Relaxed structures from a DFT study of an adlayer of N(CH3)2 on Si-terminated NiSi2(111)

They can include metastable forms and reference structures, such as a clean host or a free molecule. Learned potentials proposed many of the starting structures, and made any amorphous part.

A slab (C12H36N6Ni36Si72), relaxed in rev-vdW-DF2 with the first 54 atoms held:
162
Lattice="11.5344 0 0 -5.7672 9.9891 0 0 0 27.5" pbc="T T F"
Si 0 2.22 6
Si 3.845 2.22 6
Si 7.69 2.22 6
Si -1.922 5.55 6
Si 1.922 5.55 6
Si 5.767 5.55 6
Si -3.845 8.879 6
Si 0 8.879 6
Si 3.845 8.879 6
Ni 1.922 1.11 6.785
Ni 5.767 1.11 6.785
Ni 9.612 1.11 6.785
Ni 0 4.44 6.785
Ni 3.845 4.44 6.785
Ni 7.69 4.44 6.785
Ni -1.922 7.769 6.785
Ni 1.922 7.769 6.785
Ni 5.767 7.769 6.785
Si 0 0 7.57
Si 3.845 0 7.57
Si 7.69 0 7.57
Si -1.922 3.33 7.57
Si 1.922 3.33 7.57
Si 5.767 3.33 7.57
Si -3.845 6.659 7.57
Si 0 6.659 7.57
Si 3.845 6.659 7.57
Si 1.922 1.11 9.139
Si 5.767 1.11 9.139
Si 9.612 1.11 9.139
Si 0 4.44 9.139
Si 3.845 4.44 9.139
Si 7.69 4.44 9.139
Si -1.922 7.769 9.139
Si 1.922 7.769 9.139
Si 5.767 7.769 9.139
Ni 0 0 9.924
Ni 3.845 0 9.924
Ni 7.69 0 9.924
Ni -1.922 3.33 9.924
Ni 1.922 3.33 9.924
Ni 5.767 3.33 9.924
Ni -3.845 6.659 9.924
Ni 0 6.659 9.924
Ni 3.845 6.659 9.924
Si 0 2.22 10.709
Si 3.845 2.22 10.709
Si 7.69 2.22 10.709
Si -1.922 5.55 10.709
Si 1.922 5.55 10.709
Si 5.767 5.55 10.709
Si -3.845 8.879 10.709
Si 0 8.879 10.709
Si 3.845 8.879 10.709
Si -1.899 3.293 12.298
Si 1.946 3.293 12.298
Si 5.79 3.293 12.298
Si -3.822 6.652 12.284
Si 0.023 6.652 12.284
Si 3.868 6.652 12.284
Si -5.74 9.982 12.292
Si -1.895 9.982 12.292
Si 1.95 9.982 12.292
Ni -1.897 5.529 13.024
Ni 1.948 5.529 13.024
Ni 5.792 5.529 13.024
Ni -3.815 8.878 13.042
Ni 0.03 8.878 13.042
Ni 3.875 8.878 13.042
Ni 0.025 2.191 13.055
Ni 3.869 2.191 13.055
Ni 7.714 2.191 13.055
Si 0.022 4.404 13.827
Si 3.867 4.404 13.827
Si 7.712 4.404 13.827
Si -1.895 7.766 13.824
Si 1.949 7.766 13.824
Si 5.794 7.766 13.825
Si 1.944 1.095 13.947
Si 5.789 1.095 13.947
Si 9.634 1.094 13.947
Si -1.909 5.501 15.417
Si 1.936 5.501 15.417
Si 5.781 5.501 15.417
Si -3.798 8.875 15.483
Si 0.047 8.875 15.482
Si 3.892 8.875 15.483
Si 0.032 2.158 15.576
Si 3.876 2.158 15.576
Si 7.721 2.158 15.576
Ni 0.001 4.402 16.079
Ni 3.846 4.402 16.08
Ni 7.691 4.402 16.079
Ni -1.865 7.733 16.081
Ni 1.979 7.733 16.081
Ni 5.824 7.734 16.081
Ni 1.946 1.069 16.248
Ni 5.791 1.069 16.248
Ni 9.636 1.069 16.248
Si -3.791 6.62 16.801
Si 0.054 6.62 16.801
Si 3.898 6.62 16.801
Si -1.899 3.328 17.034
Si 1.946 3.328 17.034
Si 5.791 3.328 17.034
Si -1.952 9.841 17.163
Si 1.893 9.841 17.163
Si 5.737 9.84 17.164
N 5.639 3.685 18.749
N -2.051 3.686 18.75
N 1.793 3.686 18.75
H -1.06 5.535 18.751
H 2.785 5.535 18.751
H 6.63 5.534 18.751
H -1.061 7.674 18.923
H 2.781 7.672 18.921
H 6.623 7.67 18.922
N -2.092 9.508 18.886
N 1.752 9.507 18.885
N 5.596 9.507 18.886
H 0.803 1.901 19.149
H 4.649 1.899 19.147
H 8.494 1.9 19.148
H 2.677 1.309 19.248
H 6.523 1.309 19.248
H 10.367 1.309 19.249
H -2.782 5.629 19.189
H 1.063 5.63 19.188
H 4.908 5.628 19.189
C -1.866 5.01 19.285
C 1.979 5.011 19.285
C 5.824 5.009 19.285
C 0.985 2.865 19.627
C 4.831 2.864 19.625
C 8.676 2.865 19.627
C -1.712 8.284 19.56
C 2.133 8.283 19.56
C 5.975 8.282 19.56
C 2.956 0.4 19.78
C 6.802 0.401 19.78
C 10.646 0.4 19.781
H 0.01 3.332 19.835
H 3.855 3.331 19.833
H 7.701 3.332 19.835
H -2.603 7.685 19.828
H 1.242 7.686 19.83
H 5.084 7.685 19.83
H -3.729 9.916 20.163
H 0.119 9.917 20.166
H 3.962 9.917 20.166
H -1.601 4.958 20.358
H 2.242 4.958 20.359
H 6.089 4.956 20.358
H -1.175 8.506 20.503
H 2.673 8.505 20.501
H 6.515 8.503 20.502
H 1.505 2.693 20.591
H 5.35 2.691 20.59
H 9.196 2.692 20.59
H -0.263 0.674 20.656
H 3.58 0.674 20.655
H 7.428 0.675 20.654

A slab (C12H36N6Ni36Si72), relaxed in rev-vdW-DF2 with the first 54 atoms held:
162
Lattice="11.5344 0 0 -5.7672 9.9891 0 0 0 27.5" pbc="T T F"
Si 0 2.22 6
Si 3.845 2.22 6
Si 7.69 2.22 6
Si -1.922 5.55 6
Si 1.922 5.55 6
Si 5.767 5.55 6
Si -3.845 8.879 6
Si 0 8.879 6
Si 3.845 8.879 6
Ni 1.922 1.11 6.785
Ni 5.767 1.11 6.785
Ni 9.612 1.11 6.785
Ni 0 4.44 6.785
Ni 3.845 4.44 6.785
Ni 7.69 4.44 6.785
Ni -1.922 7.769 6.785
Ni 1.922 7.769 6.785
Ni 5.767 7.769 6.785
Si 0 0 7.57
Si 3.845 0 7.57
Si 7.69 0 7.57
Si -1.922 3.33 7.57
Si 1.922 3.33 7.57
Si 5.767 3.33 7.57
Si -3.845 6.659 7.57
Si 0 6.659 7.57
Si 3.845 6.659 7.57
Si 1.922 1.11 9.139
Si 5.767 1.11 9.139
Si 9.612 1.11 9.139
Si 0 4.44 9.139
Si 3.845 4.44 9.139
Si 7.69 4.44 9.139
Si -1.922 7.769 9.139
Si 1.922 7.769 9.139
Si 5.767 7.769 9.139
Ni 0 0 9.924
Ni 3.845 0 9.924
Ni 7.69 0 9.924
Ni -1.922 3.33 9.924
Ni 1.922 3.33 9.924
Ni 5.767 3.33 9.924
Ni -3.845 6.659 9.924
Ni 0 6.659 9.924
Ni 3.845 6.659 9.924
Si 0 2.22 10.709
Si 3.845 2.22 10.709
Si 7.69 2.22 10.709
Si -1.922 5.55 10.709
Si 1.922 5.55 10.709
Si 5.767 5.55 10.709
Si -3.845 8.879 10.709
Si 0 8.879 10.709
Si 3.845 8.879 10.709
Si -1.909 3.329 12.291
Si 1.95 3.315 12.287
Si 5.78 3.316 12.29
Si -3.816 6.644 12.284
Si 0.033 6.63 12.29
Si 3.893 6.648 12.29
Si -5.732 9.986 12.291
Si -1.902 9.955 12.289
Si 1.949 9.972 12.29
Ni 0.021 2.231 13.036
Ni 3.855 2.184 13.035
Ni 7.698 2.211 13.03
Ni 1.978 5.527 13.036
Ni 0.029 8.843 13.031
Ni 3.89 8.875 13.031
Ni -1.9 5.545 13.055
Ni 5.811 5.535 13.052
Ni -3.822 8.85 13.053
Si 5.779 1.081 13.828
Si 9.636 1.113 13.827
Si 1.969 7.745 13.829
Si 1.923 1.08 13.859
Si 3.9 4.407 13.858
Si 7.728 4.424 13.898
Si 0.032 4.454 13.86
Si 5.794 7.745 13.899
Si -1.899 7.761 13.901
Si 3.851 2.105 15.477
Si 7.689 2.213 15.458
Si -0.007 2.273 15.477
Si 2.069 5.529 15.476
Si 5.848 5.492 15.508
Si -1.86 5.568 15.513
Si -3.839 8.842 15.508
Si 0.056 8.799 15.455
Si 3.932 8.883 15.459
Ni 5.777 1.016 16.08
Ni 1.848 1.068 16.119
Ni 9.622 1.147 16.082
Ni 3.972 4.313 16.118
Ni 0.098 4.527 16.119
Ni 2.045 7.74 16.083
Ni 7.777 4.411 16.189
Ni 5.797 7.712 16.189
Ni -1.89 7.777 16.193
Si 1.97 3.304 16.81
Si 1.966 9.962 16.787
Si -1.819 3.376 17.045
Si 3.926 6.55 17.045
Si -3.8 6.636 16.987
Si -1.971 9.978 17.048
Si 5.88 3.153 17.074
Si 0.14 6.769 17.077
Si 5.65 9.981 17.075
N 3.608 0.253 18.77
H 6.191 0.819 18.838
H 9.247 0.893 18.839
H 0.196 2.141 18.834
H 3.864 2.352 18.837
N 6.102 2.922 18.808
N -1.495 3.412 18.767
H 1.846 5.431 18.84
N 3.795 6.251 18.768
N 0.23 7.072 18.812
H 2.009 8.197 18.842
N 5.344 9.904 18.809
H 2.211 1.809 19.185
H 0.549 3.844 19.185
H 3.14 4.263 19.169
H 5.94 4.973 19.174
H -1.47 5.914 19.179
H -4.338 9.011 19.177
C 3.277 1.559 19.318
C -0.199 3.045 19.315
H 8.205 4.254 19.255
C 2.828 5.312 19.313
H 5.448 7.41 19.257
H -1.965 8.234 19.259
C 9.908 0.329 19.508
C 6.346 1.674 19.507
C 1.192 7.904 19.512
C 5.889 4.024 19.721
C -0.621 6.34 19.726
C -5.132 9.534 19.723
C 9.053 3.781 19.757
C 4.61 6.917 19.758
C -1.983 9.205 19.761
H 7.374 1.621 19.905
H 0.726 8.82 19.912
H 3.578 9.454 19.902
H 1.068 0.431 20.223
H 4.905 3.951 20.222
H -0.069 5.522 20.226
H 8.696 2.904 20.328
H 4.033 7.668 20.328
H -1.046 9.338 20.332
H 10.166 0.968 20.372
H 3.499 1.58 20.397
H 5.662 1.577 20.37
H -0.293 2.84 20.394
H 2.708 5.485 20.395
H 1.619 7.357 20.372
H 6.648 4.039 20.522
H -2.075 4.491 20.497
H 5.017 6.208 20.499
H -1.01 6.992 20.526
H 6.032 8.871 20.524
H -2.802 9.2 20.5

A slab (C12H36N6Ni36Si72), relaxed in rev-vdW-DF2 with the first 54 atoms held:
162
Lattice="11.5344 0 0 -5.7672 9.9891 0 0 0 27.5" pbc="T T F"
Si 0 2.22 6
Si 3.845 2.22 6
Si 7.69 2.22 6
Si -1.922 5.55 6
Si 1.922 5.55 6
Si 5.767 5.55 6
Si -3.845 8.879 6
Si 0 8.879 6
Si 3.845 8.879 6
Ni 1.922 1.11 6.785
Ni 5.767 1.11 6.785
Ni 9.612 1.11 6.785
Ni 0 4.44 6.785
Ni 3.845 4.44 6.785
Ni 7.69 4.44 6.785
Ni -1.922 7.769 6.785
Ni 1.922 7.769 6.785
Ni 5.767 7.769 6.785
Si 0 0 7.57
Si 3.845 0 7.57
Si 7.69 0 7.57
Si -1.922 3.33 7.57
Si 1.922 3.33 7.57
Si 5.767 3.33 7.57
Si -3.845 6.659 7.57
Si 0 6.659 7.57
Si 3.845 6.659 7.57
Si 1.922 1.11 9.139
Si 5.767 1.11 9.139
Si 9.612 1.11 9.139
Si 0 4.44 9.139
Si 3.845 4.44 9.139
Si 7.69 4.44 9.139
Si -1.922 7.769 9.139
Si 1.922 7.769 9.139
Si 5.767 7.769 9.139
Ni 0 0 9.924
Ni 3.845 0 9.924
Ni 7.69 0 9.924
Ni -1.922 3.33 9.924
Ni 1.922 3.33 9.924
Ni 5.767 3.33 9.924
Ni -3.845 6.659 9.924
Ni 0 6.659 9.924
Ni 3.845 6.659 9.924
Si 0 2.22 10.709
Si 3.845 2.22 10.709
Si 7.69 2.22 10.709
Si -1.922 5.55 10.709
Si 1.922 5.55 10.709
Si 5.767 5.55 10.709
Si -3.845 8.879 10.709
Si 0 8.879 10.709
Si 3.845 8.879 10.709
Si -1.904 3.311 12.282
Si 1.952 3.315 12.284
Si 5.797 3.34 12.291
Si -3.828 6.648 12.293
Si 0.021 6.642 12.295
Si 3.867 6.651 12.298
Si -5.745 9.951 12.292
Si -1.883 9.973 12.289
Si 1.957 9.975 12.298
Ni 0.022 2.184 13.019
Ni 3.885 2.215 13.036
Ni 7.711 2.22 13.047
Ni -1.919 5.524 13.042
Ni 1.951 5.533 13.039
Ni 5.787 5.559 13.049
Ni -3.807 8.861 13.042
Ni 0.044 8.86 13.033
Ni 3.867 8.852 13.056
Si 1.958 1.093 13.816
Si 5.803 1.087 13.846
Si 0.019 4.42 13.793
Si -1.88 7.744 13.848
Si 9.627 1.079 13.851
Si 3.888 4.439 13.87
Si 7.688 4.44 13.919
Si 1.957 7.744 13.92
Si 5.802 7.768 13.917
Si 0.051 2.132 15.408
Si 3.948 2.222 15.444
Si 7.715 2.213 15.476
Si -1.892 5.523 15.473
Si 1.957 5.508 15.477
Si -3.754 8.85 15.484
Si 0.099 8.835 15.493
Si 5.819 5.59 15.551
Si 3.881 8.812 15.585
Ni 0.021 4.347 16.029
Ni 2.026 1.098 16.065
Ni 5.843 1.061 16.102
Ni 9.633 1.066 16.12
Ni 3.909 4.43 16.142
Ni -1.82 7.726 16.11
Ni 7.695 4.455 16.227
Ni 1.97 7.687 16.209
Ni 5.862 7.808 16.201
Si 1.965 3.312 16.826
Si 9.619 3.285 16.801
Si -1.84 9.957 16.856
Si 0.061 0.058 16.997
Si 0.031 6.55 17.024
Si 5.8 3.291 17.063
Si 3.967 6.568 17.132
Si 2.004 9.959 17.099
Si -3.673 6.731 17.151
H -0.669 2.351 18.64
H 3.496 2.527 18.644
N 0.235 0.477 18.699
H -1.945 5.117 18.727
N -0.066 6.097 18.724
N 5.567 2.939 18.768
N 7.727 0.025 18.852
N 4.193 6.523 18.872
N -3.432 6.868 18.896
H 4.478 8.597 18.943
H 0.271 8.748 18.904
H -2.01 8.425 18.99
H 1.049 2.396 19.107
H 1.906 6.702 19.083
H 4.475 1.172 19.233
H 9.019 1.646 19.23
C 0.103 1.811 19.202
H -0.54 4.104 19.186
H 3.637 4.532 19.197
C -0.985 5.106 19.25
H 6.6 5.453 19.206
H -4.587 8.672 19.155
C 4.378 2.277 19.256
H 7.56 3.287 19.349
H 1.538 5.003 19.508
C 1.144 6.037 19.501
C -4.653 9.693 19.538
H 2.13 0.148 19.558
C -2.502 7.697 19.646
C 4.277 7.758 19.616
C 0.919 9.316 19.587
C 8.698 0.707 19.696
C 6.6 2.977 19.78
C 4.008 5.393 19.756
C 7.326 6.035 19.784
H 9.6 0.111 19.888
H -1.724 7.102 20.142
H 6.049 0.03 20.156
H 6.716 1.986 20.232
H 3.336 7.956 20.164
H -0.176 1.794 20.273
H 4.171 2.582 20.298
H 4.948 5.118 20.261
H -1.172 5.299 20.323
H 1.346 8.603 20.314
H 7.975 5.342 20.353
H 5.084 7.714 20.367
H -3.037 8.239 20.444
H 6.781 6.648 20.527
H 6.332 3.674 20.598
H 3.289 5.643 20.556
H 0.943 6.32 20.555
H -5.032 9.674 20.578
H 8.248 0.943 20.673

A slab (C14H42N7Ni36Si72), relaxed in rev-vdW-DF2 with the first 54 atoms held:
171
Lattice="11.5344 0 0 -5.7672 9.9891 0 0 0 27.5" pbc="T T F"
Si 0 2.22 6
Si 3.845 2.22 6
Si 7.69 2.22 6
Si -1.922 5.55 6
Si 1.922 5.55 6
Si 5.767 5.55 6
Si -3.845 8.879 6
Si 0 8.879 6
Si 3.845 8.879 6
Ni 1.922 1.11 6.785
Ni 5.767 1.11 6.785
Ni 9.612 1.11 6.785
Ni 0 4.44 6.785
Ni 3.845 4.44 6.785
Ni 7.69 4.44 6.785
Ni -1.922 7.769 6.785
Ni 1.922 7.769 6.785
Ni 5.767 7.769 6.785
Si 0 0 7.57
Si 3.845 0 7.57
Si 7.69 0 7.57
Si -1.922 3.33 7.57
Si 1.922 3.33 7.57
Si 5.767 3.33 7.57
Si -3.845 6.659 7.57
Si 0 6.659 7.57
Si 3.845 6.659 7.57
Si 1.922 1.11 9.139
Si 5.767 1.11 9.139
Si 9.612 1.11 9.139
Si 0 4.44 9.139
Si 3.845 4.44 9.139
Si 7.69 4.44 9.139
Si -1.922 7.769 9.139
Si 1.922 7.769 9.139
Si 5.767 7.769 9.139
Ni 0 0 9.924
Ni 3.845 0 9.924
Ni 7.69 0 9.924
Ni -1.922 3.33 9.924
Ni 1.922 3.33 9.924
Ni 5.767 3.33 9.924
Ni -3.845 6.659 9.924
Ni 0 6.659 9.924
Ni 3.845 6.659 9.924
Si 0 2.22 10.709
Si 3.845 2.22 10.709
Si 7.69 2.22 10.709
Si -1.922 5.55 10.709
Si 1.922 5.55 10.709
Si 5.767 5.55 10.709
Si -3.845 8.879 10.709
Si 0 8.879 10.709
Si 3.845 8.879 10.709
Si -1.91 3.329 12.295
Si 1.949 3.325 12.293
Si 5.803 3.297 12.296
Si -3.824 6.646 12.287
Si 3.88 6.647 12.297
Si 0.039 6.666 12.298
Si -1.899 9.973 12.296
Si 1.95 9.975 12.3
Si 5.764 9.986 12.296
Ni 0.007 2.226 13.022
Ni 3.876 2.199 13.03
Ni 7.724 2.19 13.048
Ni 1.964 5.547 13.035
Ni 5.808 5.514 13.032
Ni -1.894 5.561 13.032
Ni -3.846 8.864 13.021
Ni 3.856 8.864 13.047
Ni 0.035 8.885 13.055
Si 1.937 1.101 13.794
Si 0.027 4.454 13.843
Si 5.768 7.737 13.845
Si -1.9 7.789 13.845
Si 5.801 1.114 13.921
Si 9.637 1.088 13.9
Si 3.883 4.422 13.857
Si 7.737 4.409 13.867
Si 1.941 7.763 13.914
Si -0.005 2.247 15.447
Si -3.894 8.898 15.439
Si 3.895 2.169 15.47
Si 5.834 5.438 15.472
Si -1.825 5.596 15.463
Si 2.023 5.577 15.481
Si 0.035 8.912 15.549
Si 7.779 2.192 15.562
Si 3.855 8.836 15.563
Ni 1.911 1.111 16.032
Ni 3.925 4.388 16.119
Ni 7.831 4.393 16.137
Ni 0.062 4.503 16.106
Ni 5.752 7.67 16.106
Ni -1.93 7.866 16.108
Ni 5.813 1.147 16.209
Ni 9.704 1.061 16.181
Ni 1.929 7.747 16.198
Si 1.941 3.327 16.702
Si -3.791 6.646 16.678
Si 7.705 0.015 17.05
Si 3.806 0.057 17.096
Si -1.728 3.323 17.127
Si -0.036 6.744 17.099
Si -5.704 9.897 17.051
Si 5.877 3.338 17.2
Si 3.907 6.598 17.16
H 3.529 2.538 18.624
H 1.886 5.277 18.603
H 7.768 4.989 18.716
H 6.587 7.513 18.704
N 7.745 0.03 18.779
N 3.556 0.444 18.815
H 1.924 1.817 18.774
H 0.456 4.154 18.846
N -0.428 6.83 18.822
H -2.532 6.954 18.79
H -3.539 8.56 18.811
N -5.399 9.561 18.758
N -1.44 3.276 18.88
N 6.096 3.723 18.929
H 6.221 5.833 18.902
N 3.697 6.303 18.903
H 3.86 9.114 18.938
H 5.863 0.857 19.049
H 3.257 4.229 19.013
C 2.967 1.733 19.119
C -4.571 8.441 19.149
C 6.8 4.963 19.227
C 2.799 5.204 19.21
H -1.919 5.367 19.239
H 8.147 2.62 19.304
C -1.729 6.44 19.342
H 1.499 7.369 19.408
H -0.589 1.251 19.507
C 6.71 0.507 19.643
C -0.24 3.717 19.566
C 3.028 9.445 19.565
H -1.377 8.753 19.72
C 9.062 2.913 19.829
C 0.073 0.458 19.86
C 0.546 7.078 19.862
H 4.926 7.697 19.901
H 5.026 2.25 20.006
C -1.914 9.659 20.004
H 0.269 2.893 20.092
C 5.467 3.23 20.145
C 4.342 6.802 20.106
H 2.99 1.922 20.204
H -4.577 8.324 20.245
H 2.647 8.6 20.154
H 9.157 0.194 20.294
H 0.981 0.904 20.297
H 7.082 1.316 20.292
H -0.489 4.47 20.336
H 6.977 5.053 20.311
H 2.505 5.239 20.271
H 0.62 9.691 20.319
H -1.811 6.717 20.407
H 9.389 2.087 20.486
H 8.831 3.764 20.5
H 4.683 3.909 20.523
H 0.706 6.192 20.501
H 0.209 7.885 20.537
H 5.004 6.055 20.574
H -2.821 9.377 20.562
H 4.48 0.247 20.706
H 5.341 9.898 20.68
H 6.228 3.143 20.944
H 3.579 7.058 20.865

A slab (C14H42N7Ni36Si72), relaxed in rev-vdW-DF2 with the first 54 atoms held:
171
Lattice="11.5344 0 0 -5.7672 9.9891 0 0 0 27.5" pbc="T T F"
Si 0 2.22 6
Si 3.845 2.22 6
Si 7.69 2.22 6
Si -1.922 5.55 6
Si 1.922 5.55 6
Si 5.767 5.55 6
Si -3.845 8.879 6
Si 0 8.879 6
Si 3.845 8.879 6
Ni 1.922 1.11 6.785
Ni 5.767 1.11 6.785
Ni 9.612 1.11 6.785
Ni 0 4.44 6.785
Ni 3.845 4.44 6.785
Ni 7.69 4.44 6.785
Ni -1.922 7.769 6.785
Ni 1.922 7.769 6.785
Ni 5.767 7.769 6.785
Si 0 0 7.57
Si 3.845 0 7.57
Si 7.69 0 7.57
Si -1.922 3.33 7.57
Si 1.922 3.33 7.57
Si 5.767 3.33 7.57
Si -3.845 6.659 7.57
Si 0 6.659 7.57
Si 3.845 6.659 7.57
Si 1.922 1.11 9.139
Si 5.767 1.11 9.139
Si 9.612 1.11 9.139
Si 0 4.44 9.139
Si 3.845 4.44 9.139
Si 7.69 4.44 9.139
Si -1.922 7.769 9.139
Si 1.922 7.769 9.139
Si 5.767 7.769 9.139
Ni 0 0 9.924
Ni 3.845 0 9.924
Ni 7.69 0 9.924
Ni -1.922 3.33 9.924
Ni 1.922 3.33 9.924
Ni 5.767 3.33 9.924
Ni -3.845 6.659 9.924
Ni 0 6.659 9.924
Ni 3.845 6.659 9.924
Si 0 2.22 10.709
Si 3.845 2.22 10.709
Si 7.69 2.22 10.709
Si -1.922 5.55 10.709
Si 1.922 5.55 10.709
Si 5.767 5.55 10.709
Si -3.845 8.879 10.709
Si 0 8.879 10.709
Si 3.845 8.879 10.709
Si -1.908 3.334 12.294
Si 1.949 3.328 12.283
Si 5.799 3.296 12.295
Si -3.825 6.642 12.289
Si 3.878 6.642 12.296
Si 0.039 6.661 12.294
Si -1.902 9.969 12.3
Si 1.948 9.969 12.303
Si 5.767 9.981 12.297
Ni 0.013 2.232 13.01
Ni 3.866 2.203 13.025
Ni 7.725 2.19 13.048
Ni 1.963 5.541 13.034
Ni 5.802 5.508 13.033
Ni -1.891 5.563 13.038
Ni -3.846 8.858 13.031
Ni 0.032 8.877 13.054
Ni 3.854 8.857 13.051
Si 1.933 1.099 13.793
Si 5.788 1.107 13.882
Si 9.65 1.087 13.864
Si 3.879 4.421 13.876
Si 7.738 4.416 13.863
Si 0.031 4.454 13.85
Si 5.769 7.724 13.854
Si -1.898 7.786 13.876
Si 1.937 7.751 13.921
Si 0.012 2.252 15.426
Si -3.885 8.876 15.448
Si 3.884 2.167 15.466
Si 7.792 2.191 15.532
Si 5.833 5.419 15.483
Si -1.815 5.597 15.474
Si 2.021 5.56 15.478
Si 3.869 8.803 15.561
Si 0.035 8.896 15.557
Ni 1.91 1.103 16.031
Ni 9.739 1.051 16.13
Ni 7.842 4.383 16.13
Ni 0.065 4.496 16.117
Ni 5.755 7.639 16.116
Ni 5.804 1.145 16.15
Ni 3.924 4.377 16.15
Ni 1.928 7.721 16.206
Ni -1.922 7.856 16.156
Si 1.933 3.317 16.724
Si -3.789 6.617 16.705
Si 7.754 0.045 16.906
Si -5.676 9.871 17.043
Si 3.771 0.065 17.114
Si -1.727 3.304 17.113
Si 5.9 3.292 17.18
Si 3.884 6.547 17.21
Si -0.035 6.725 17.164
N 7.758 0.178 18.635
H 3.617 2.587 18.617
H 6.604 7.466 18.742
N -5.352 9.529 18.748
N 3.515 0.484 18.829
H 5.755 0.647 18.847
H 1.976 1.959 18.833
H 2.394 4.664 18.779
H 6.158 5.717 18.832
H -2.492 6.844 18.786
H -3.506 8.499 18.811
H 3.947 9.454 18.812
N -1.442 3.205 18.858
N 6.135 3.613 18.91
H 0.344 4.312 18.884
H 7.77 4.97 18.884
N -0.397 6.726 18.904
N 3.761 6.27 18.972
C 3.028 1.816 19.135
C -4.538 8.402 19.157
H 0.356 8.943 19.156
H 8.225 2.344 19.278
C 6.741 4.893 19.258
C 0.726 9.969 19.286
C -1.714 6.407 19.429
C 2.999 9.439 19.354
H -0.554 1.226 19.462
C -0.251 3.674 19.546
C 3.157 5.043 19.471
H -1.908 5.33 19.47
H 1.59 6.957 19.515
H 2.69 8.398 19.477
H 3.914 4.264 19.612
C 0.091 0.43 19.84
C 9.082 2.773 19.807
H 4.845 7.893 19.768
H -1.599 8.719 19.782
H 5.23 1.979 19.885
H 0.387 2.853 19.906
C 0.603 6.781 19.955
C -1.991 9.705 20.035
C 5.807 2.866 20.112
C 4.372 6.969 20.091
H 3.1 2.01 20.217
H 0.989 0.874 20.302
H -4.539 8.312 20.256
H 6.602 0.181 20.366
H 8.754 3.619 20.443
H -0.545 4.251 20.44
H 6.762 5.015 20.352
H 2.672 5.23 20.443
H -1.83 6.817 20.448
H 3.138 9.875 20.36
H 9.482 2.006 20.495
H 0.639 5.849 20.54
H 5.127 6.342 20.598
H -2.903 9.575 20.64
H 5.32 9.883 20.645
H 4.511 0.224 20.685
H 6.713 2.55 20.661
H 0.38 7.598 20.669
H 5.212 3.486 20.81
H 3.607 7.214 20.854
